Relaxed crystal structures

Li2V(PO4)F (C2/c), relaxed in r2SCAN+U:
{"group": "C2/c", "cell": {"a": 7.721, "b": 7.854, "c": 7.437, "beta": 120.71}, "sites": [["Li", "8f", 0.3338, 0.2081, 0.2727], ["V", "4a", 0, 0, 0], ["P", "4e", 0, 0.3752, 0.25], ["O", "8f", 0.4837, 0.2399, 0.9097], ["O", "8f", 0.3146, 0.0084, 0.6465], ["F", "4e", 0, 0.8743, 0.25]]}

Li2V(PO4)F2 (P-1), relaxed in r2SCAN+U:
{"group": "P-1", "cell": {"a": 4.981, "b": 5.482, "c": 8.13, "alpha": 94.31, "beta": 66.51, "gamma": 107.32}, "sites": [["Li", "2i", 0.2912, 0.6231, 0.0668], ["Li", "2i", 0.3257, 0.3202, 0.6677], ["V", "1a", 0, 0, 0], ["V", "1g", 0, 0.5, 0.5], ["P", "2i", 0.3383, 0.0652, 0.2898], ["O", "2i", 0.0723, -0.0166, 0.2251], ["O", "2i", 0.6428, 0.1361, 0.1222], ["O", "2i", 0.3265, 0.8339, 0.3933], ["O", "2i", 0.3188, 0.2987, 0.4071], ["F", "2i", 0.3061, 0.3408, 0.9266], ["F", "2i", -0.0418, 0.48, 0.2775]]}

Li2V(PO4)F2 (Pc), relaxed in r2SCAN+U:
{"group": "Pn", "cell": {"a": 4.682, "b": 5.185, "c": 8.623, "beta": 92.86}, "sites": [["Li", "2a", 0.75, 0.7032, 0.345], ["Li", "2a", 0.788, 0.2672, 0.1331], ["V", "2a", 0.7521, 0.7572, 0.9465], ["P", "2a", 0.3502, 0.9262, 0.1292], ["O", "2a", 0.0245, 0.9153, 0.1137], ["O", "2a", 0.4514, 0.074, 0.2773], ["O", "2a", 0.4788, 0.0644, -0.0118], ["O", "2a", 0.5101, 0.6648, 0.1308], ["F", "2a", -0.0294, 0.4064, 0.3077], ["F", "2a", 0.9521, 0.433, -0.0372]]}

Li2V(PO4)F2 (P1), relaxed in r2SCAN+U:
{"group": "P1", "cell": {"a": 4.929, "b": 5.563, "c": 8.163, "alpha": 91.15, "beta": 65.57, "gamma": 106.82}, "sites": [["Li", "1a", 0.333, 0.833, 0.167], ["Li", "1a", 0.351, 0.4112, 0.7076], ["Li", "1a", 0.0373, 0.0437, 0.5144], ["Li", "1a", -0.0032, 0.5399, 0.5287], ["V", "1a", 0.6472, 0.1993, 0.8838], ["V", "1a", 0.6715, 0.6955, 0.3293], ["P", "1a", -0.0068, 0.2718, 0.154], ["P", "1a", -0.0028, 0.7921, 0.8955], ["O", "1a", 0.7097, 0.201, 0.1081], ["O", "1a", 0.3002, 0.3451, 0.9776], ["O", "1a", -0.0173, 0.0454, 0.2682], ["O", "1a", -0.0105, 0.5012, 0.2634], ["O", "1a", 0.2953, 0.8699, 0.9277], ["O", "1a", 0.7072, 0.7197, 0.0822], ["O", "1a", -0.0206, 0.0109, 0.7884], ["O", "1a", -0.0144, 0.5559, 0.7922], ["F", "1a", 0.696, 0.7138, 0.5628], ["F", "1a", 0.3232, 0.8438, 0.4072], ["F", "1a", 0.3314, 0.3881, 0.4602], ["F", "1a", 0.6833, 0.2298, 0.64]]}

Li2V(PO4)F2 (C2), relaxed in r2SCAN+U:
{"group": "C2", "cell": {"a": 9.19, "b": 8.666, "c": 5.002, "beta": 99.46}, "sites": [["Li", "4c", 0.199, 0.338, 0.0639], ["Li", "2a", 0, 0.664, 0], ["Li", "2b", 0, 0.842, 0.5], ["V", "2a", 0, 0.0278, 0], ["V", "2b", 0, 0.4757, 0.5], ["P", "4c", 0.1932, 0.1575, 0.5559], ["O", "4c", 0.1266, 0.0237, 0.376], ["O", "4c", 0.1421, 0.311, 0.4138], ["O", "4c", 0.1437, 0.1564, 0.8401], ["O", "4c", 0.3639, 0.1489, 0.6043], ["F", "4c", 0.0996, 0.8474, 0.8656], ["F", "4c", 0.1026, 0.4909, 0.8608]]}

Li2V(PO4)F2 (C2), relaxed in r2SCAN:
{"group": "C2", "cell": {"a": 9.184, "b": 8.655, "c": 5.001, "beta": 99.33}, "sites": [["Li", "4c", 0.1989, 0.338, 0.0638], ["Li", "2a", 0, 0.6638, 0], ["Li", "2b", 0, 0.8421, 0.5], ["V", "2a", 0, 0.0278, 0], ["V", "2b", 0, 0.4756, 0.5], ["P", "4c", 0.193, 0.1571, 0.5557], ["O", "4c", 0.1265, 0.0234, 0.3756], ["O", "4c", 0.1421, 0.3111, 0.4144], ["O", "4c", 0.1433, 0.1558, 0.8403], ["O", "4c", 0.3637, 0.1484, 0.6044], ["F", "4c", 0.0996, 0.8472, 0.8657], ["F", "4c", 0.1024, 0.4907, 0.86]]}

LiVO(PO4) (P1), relaxed in r2SCAN+U:
{"group": "P1", "cell": {"a": 5.137, "b": 5.26, "c": 7.092, "alpha": 107.11, "beta": 107.84, "gamma": 97.57}, "sites": [["Li", "1a", 0.268, 0.617, 0.189], ["Li", "1a", 0.7427, 0.3642, 0.7177], ["V", "1a", -0.0008, 1.0102, -0.0264], ["V", "1a", 1.03, -0.0079, 0.4759], ["P", "1a", 0.3397, 0.6376, 0.7588], ["P", "1a", 0.6915, 0.3659, 0.2486], ["O", "1a", 0.1324, 0.6643, 0.8801], ["O", "1a", 0.8989, 0.3375, 0.1295], ["O", "1a", 0.2636, 0.7685, 0.5903], ["O", "1a", 0.7695, 0.237, 0.4208], ["O", "1a", 0.3338, 0.3324, 0.6601], ["O", "1a", 0.7003, 0.6718, 0.3476], ["O", "1a", 0.3862, 0.2421, 0.0952], ["O", "1a", 0.6429, 0.7656, 0.9153], ["O", "1a", 0.1111, 0.9444, 0.2614], ["O", "1a", 0.9146, 0.0571, 0.7434]]}
